Relaxed surfaces of ZrAlIr (Pnma)

Miller indices refer to the conventional cell with roughly a = 6.4 Å, b = 4.3 Å, c = 7.5 Å. A slab's termination, or an adsorbate's site, needn't be the most stable one. Unless it was free, the lattice is the bulk crystal's, which may come from another functional.

A (210) slab (12 Al, 12 Ir and 12 Zr atoms), relaxed in RPBE:
36
Lattice="7.6439 0 0 0 10.802 0 0 0 21.4828" pbc="T T F"
Ir 4.765 0.286 7.764
Zr 6.218 2.824 7.809
Ir 6.701 5.688 7.764
Zr 5.248 8.225 7.809
Al 4.211 5.229 7.987
Al 7.255 10.63 7.987
Al 3.217 2.322 8.105
Al 0.605 7.723 8.105
Ir 0.82 1.929 8.797
Zr 1.372 4.781 8.8
Ir 3.002 7.33 8.797
Zr 2.45 10.183 8.8
Ir 4.678 3.591 9.973
Ir 6.788 8.992 9.973
Zr 5.188 0.775 10.258
Zr 6.278 6.176 10.258
Al 7.171 3.128 10.66
Al 4.295 8.529 10.66
Al 0.473 0.325 10.823
Al 3.349 5.726 10.823
Zr 2.456 2.678 11.225
Zr 1.366 8.079 11.225
Ir 0.856 5.263 11.51
Ir 2.966 10.664 11.51
Ir 6.824 1.525 12.686
Zr 5.194 4.073 12.683
Ir 4.642 6.926 12.686
Zr 6.272 9.474 12.683
Al 4.427 1.131 13.378
Al 7.039 6.532 13.378
Al 0.389 3.626 13.496
Al 3.433 9.027 13.496
Zr 1.426 0.63 13.674
Ir 2.879 3.167 13.719
Zr 2.396 6.031 13.674
Ir 0.943 8.568 13.719

A (210) slab with N added as an adsorbate (12 Al, 12 Ir, 1 N and 12 Zr atoms), relaxed in RPBE with the first 18 atoms held:
37
Lattice="7.6439 0 0 0 10.802 0 0 0 21.4828" pbc="T T F"
Ir 4.765 0.286 6.514
Ir 6.701 5.688 6.514
Zr 6.218 2.824 6.559
Zr 5.248 8.225 6.559
Al 4.211 5.229 6.737
Al 7.255 10.63 6.737
Al 3.217 2.322 6.855
Al 0.605 7.723 6.855
Ir 0.82 1.929 7.547
Zr 1.372 4.781 7.55
Ir 3.002 7.33 7.547
Zr 2.45 10.183 7.55
Ir 4.678 3.591 8.723
Ir 6.788 8.992 8.723
Zr 5.188 0.775 9.008
Zr 6.278 6.176 9.008
Al 7.171 3.128 9.41
Al 4.295 8.529 9.41
Al 0.456 0.332 9.559
Al 3.36 5.706 9.608
Zr 2.465 2.656 10.04
Zr 1.38 8.06 9.982
Ir 2.933 10.625 10.215
Ir 0.857 5.231 10.283
Ir 6.738 1.506 11.413
Ir 4.721 7.035 11.383
Zr 6.28 9.465 11.419
Zr 5.228 4.171 11.61
Al 4.351 1.032 12.09
Al 7.125 6.568 12.057
Al 0.433 3.528 12.188
Al 3.446 9.055 12.26
Zr 1.349 0.57 12.429
Zr 2.603 6.032 12.546
Ir 0.964 8.565 12.49
Ir 2.79 2.917 12.623
N 3.845 4.545 13.104

A (210) slab with N added as an adsorbate (12 Al, 12 Ir, 1 N and 12 Zr atoms), relaxed in RPBE with the first 18 atoms held:
37
Lattice="7.6439 0 0 0 10.802 0 0 0 21.4828" pbc="T T F"
Ir 4.765 0.286 6.514
Ir 6.701 5.688 6.514
Zr 6.218 2.824 6.559
Zr 5.248 8.225 6.559
Al 4.211 5.229 6.737
Al 7.255 10.63 6.737
Al 3.217 2.322 6.855
Al 0.605 7.723 6.855
Ir 0.82 1.929 7.547
Zr 1.372 4.781 7.55
Ir 3.002 7.33 7.547
Zr 2.45 10.183 7.55
Ir 4.678 3.591 8.723
Ir 6.788 8.992 8.723
Zr 5.188 0.775 9.008
Zr 6.278 6.176 9.008
Al 7.171 3.128 9.41
Al 4.295 8.529 9.41
Al 0.506 0.288 9.612
Al 3.298 5.745 9.57
Zr 2.444 2.649 9.973
Zr 1.328 8.148 10.117
Ir 0.809 5.254 10.261
Ir 3.061 10.624 10.256
Ir 6.91 1.505 11.438
Zr 5.173 4.147 11.392
Ir 4.524 6.924 11.451
Zr 5.999 9.591 11.545
Al 6.934 6.581 12.051
Al 0.383 3.578 12.223
Al 4.558 1.375 12.255
Zr 2.256 6.013 12.441
Zr 1.651 0.515 12.459
Ir 2.876 3.256 12.45
N 3.866 10.487 12.529
Ir 0.73 8.577 12.575
Al 3.236 8.762 12.574

A (210) slab with N added as an adsorbate (12 Al, 12 Ir, 1 N and 12 Zr atoms), relaxed in RPBE with the first 18 atoms held:
37
Lattice="7.6439 0 0 0 10.802 0 0 0 21.4828" pbc="T T F"
Ir 4.765 0.286 6.514
Ir 6.701 5.688 6.514
Zr 6.218 2.824 6.559
Zr 5.248 8.225 6.559
Al 4.211 5.229 6.737
Al 7.255 10.63 6.737
Al 3.217 2.322 6.855
Al 0.605 7.723 6.855
Ir 0.82 1.929 7.547
Zr 1.372 4.781 7.55
Ir 3.002 7.33 7.547
Zr 2.45 10.183 7.55
Ir 4.678 3.591 8.723
Ir 6.788 8.992 8.723
Zr 5.188 0.775 9.008
Zr 6.278 6.176 9.008
Al 7.171 3.128 9.41
Al 4.295 8.529 9.41
Al 0.48 0.337 9.609
Al 3.352 5.719 9.562
Zr 2.455 2.661 9.973
Zr 1.369 8.081 9.957
Ir 0.862 5.281 10.241
Ir 2.979 10.656 10.25
Zr 5.142 4.084 11.423
Ir 4.675 6.922 11.409
Zr 6.29 9.446 11.435
Ir 6.807 1.536 11.48
Al 7.049 6.515 12.113
Al 4.43 0.993 12.224
Al 0.382 3.627 12.15
Al 3.447 8.986 12.185
Zr 2.42 6.054 12.417
Ir 2.852 3.266 12.543
Ir 0.967 8.519 12.484
Zr 1.474 0.543 12.554
N 3.029 1.547 13.457
